Relaxed surfaces of Ni4Si (Cmmm)

Miller indices refer to the conventional cell with roughly a = 3.5 Å, b = 17.4 Å, c = 3.5 Å. A slab's termination, or an adsorbate's site, needn't be the most stable one. Unless it was free, the lattice is the bulk crystal's, which may come from another functional.

A (151) slab (48 Ni and 12 Si atoms, net moment 15 μB), relaxed in r2SCAN:
60
Lattice="4.9207 0 0 1.2723 10.5835 0 0 0 24.0294" pbc="T T F"
Ni 0.018 0.019 7.041
Si 2.46 0.046 7.031
Si 4.943 4.246 7.025
Ni 2.477 4.26 7.001
Ni 1.236 6.364 7.003
Ni 3.735 6.36 7.024
Ni 2.497 8.503 7.036
Ni 4.959 8.531 7.039
Ni 1.266 2.156 7.059
Ni 3.698 2.159 7.052
Ni 1.221 0.719 9.037
Ni 3.693 0.717 9.022
Ni 4.928 2.817 9.029
Si 2.472 2.855 9.011
Ni 1.243 4.94 9.001
Ni 3.705 4.914 8.985
Ni 2.484 7.067 9.007
Ni 4.946 7.094 9.017
Si 1.262 9.166 8.986
Ni 3.713 9.193 9.028
Ni 2.457 1.405 11.008
Si 4.918 1.421 11.049
Ni 1.238 3.497 10.994
Ni 3.694 3.519 11.009
Ni 4.933 5.646 11.005
Ni 2.475 5.668 11.028
Si 3.707 7.734 10.995
Ni 1.254 7.77 11.003
Ni 2.495 9.873 11.028
Ni 4.957 9.873 11.012
Ni 1.226 2.078 13.024
Ni 3.684 2.056 13.002
Ni 2.465 4.204 13.02
Ni 4.921 4.227 13.035
Si 1.242 6.303 12.98
Ni 3.702 6.319 13.021
Ni 2.475 8.434 13.018
Ni 4.937 8.435 13.002
Ni 6.178 10.538 13.026
Si 3.725 10.573 13.034
Ni 1.213 0.63 15.013
Ni 3.676 0.657 15.023
Ni 2.454 2.81 15.045
Ni 4.916 2.784 15.028
Ni 1.231 4.907 15.001
Si 3.688 4.869 15.019
Ni 2.466 7.007 15.008
Ni 4.939 7.005 14.993
Si 1.249 9.142 15.044
Ni 3.718 9.114 15.002
Ni 2.424 1.364 17.005
Ni 4.923 1.36 17.026
Si 1.216 3.478 17.004
Ni 3.683 3.464 17.029
Ni 2.462 5.564 16.977
Ni 4.894 5.567 16.97
Ni 1.221 7.705 16.989
Si 3.699 7.677 16.998
Ni 2.473 9.776 16.991
Ni 4.934 9.804 16.994

A (131) slab (40 Ni and 10 Si atoms, net moment 12.2 μB), relaxed in r2SCAN:
50
Lattice="4.9207 0 0 -1.2049 9.3701 0 0 0 24.8611" pbc="T T F"
Ni 1.259 4.504 7.098
Ni 3.649 4.472 7.092
Ni 0.001 2.507 7.487
Si 2.457 2.49 7.497
Ni 1.218 0.494 7.957
Ni 3.707 0.492 7.958
Ni 1.239 7.79 8.365
Si 3.703 7.822 8.367
Ni -0.009 5.773 8.734
Ni 2.485 5.798 8.739
Ni 1.232 3.646 9.268
Ni 3.689 3.658 9.287
Si -0.002 1.606 9.735
Ni 2.45 1.577 9.738
Ni 0.021 8.885 10.183
Ni 2.462 8.891 10.182
Si 1.23 6.79 10.58
Ni 3.691 6.835 10.603
Ni -0.001 4.806 11.081
Ni 2.458 4.776 11.068
Ni 1.215 2.689 11.523
Ni 3.683 2.662 11.513
Ni -0.02 0.608 11.971
Si 2.442 0.643 12.004
Ni 0 7.917 12.431
Ni 2.46 7.917 12.431
Si 3.684 5.82 12.857
Ni 1.225 5.855 12.89
Ni -0.01 3.774 13.338
Ni 2.443 3.801 13.348
Ni 1.206 1.657 13.78
Ni 3.668 1.687 13.793
Ni 1.229 8.998 14.258
Si 3.69 9.043 14.281
Ni -0.021 6.948 14.678
Ni 2.459 6.942 14.679
Si 1.207 4.857 15.127
Ni 3.676 4.886 15.123
Ni -0.027 2.817 15.593
Ni 2.436 2.805 15.574
Ni 1.214 0.69 16.127
Ni 3.641 0.665 16.122
Si 1.218 8.011 16.494
Ni 3.681 8.043 16.496
Ni -0.013 5.969 16.905
Ni 2.419 5.971 16.903
Ni 1.204 3.956 17.374
Si 3.669 3.973 17.364
Ni -0.054 1.959 17.763
Ni 2.476 1.991 17.769

A (010) slab (16 Ni and 4 Si atoms, net moment 4 μB), relaxed in r2SCAN with the first 8 atoms held:
20
Lattice="3.4676 0 0 0 3.4914 0 0 0 29.4934" pbc="T T F"
Ni 0 0 12.191
Ni 1.734 1.746 12.166
Ni 1.734 0 13.891
Si 0 1.746 13.859
Ni 0 0 15.603
Ni 1.734 1.746 15.603
Ni 1.734 0 17.315
Si 0 1.746 17.347
Ni 1.734 0 7.102
Ni 0 1.746 7.095
Si 0 0 8.701
Ni 1.734 1.746 8.726
Ni 1.734 0 10.423
Ni 0 1.746 10.401
Ni 0 0 19.003
Ni 1.734 1.746 19.04
Ni 1.734 0 20.777
Ni 0 1.746 20.798
Si 0 0 22.333
Ni 1.734 1.746 22.549

A (001) slab (24 Ni and 6 Si atoms, net moment 6.6 μB), relaxed in r2SCAN with the first 10 atoms held:
30
Lattice="3.4914 0 0 -1.7457 8.6127 0 0 0 22.6489" pbc="T T F"
Ni 0 0 10.458
Ni 1.746 1.712 10.458
Ni 0 3.437 10.458
Ni 1.746 5.176 10.458
Ni 0 6.901 10.458
Ni 1.746 0 12.191
Si 0 1.744 12.191
Ni 1.746 3.412 12.191
Ni 0 5.201 12.191
Si 1.746 6.869 12.191
Ni 0 0 7.116
Ni 1.746 1.712 7.066
Ni 0 3.435 7.064
Ni 1.746 5.177 7.064
Ni 0 6.901 7.066
Ni 1.746 0 8.745
Si 0 1.75 8.703
Ni 1.746 3.424 8.721
Ni 0 5.188 8.721
Si 1.746 6.863 8.703
Ni 0 0 13.94
Ni 1.746 1.706 13.905
Ni 0 6.907 13.905
Ni 0 3.464 13.953
Ni 1.746 5.148 13.953
Si 0 1.763 15.554
Si 1.746 6.85 15.554
Ni 1.746 0 15.69
Ni 1.746 3.305 15.694
Ni 0 5.308 15.694
